Relaxed crystal structures

Ag2InGaS4 (I-42m), relaxed in HSE06:
{"group": "I-42m", "cell": {"a": 5.512, "c": 12.203}, "sites": [["Ag", "4d", 0, 0.5, 0.25], ["Ga", "2a", 0, 0, 0], ["In", "2b", 0, 0, 0.5], ["S", "8i", 0.2353, 0.2353, 0.1136]]}
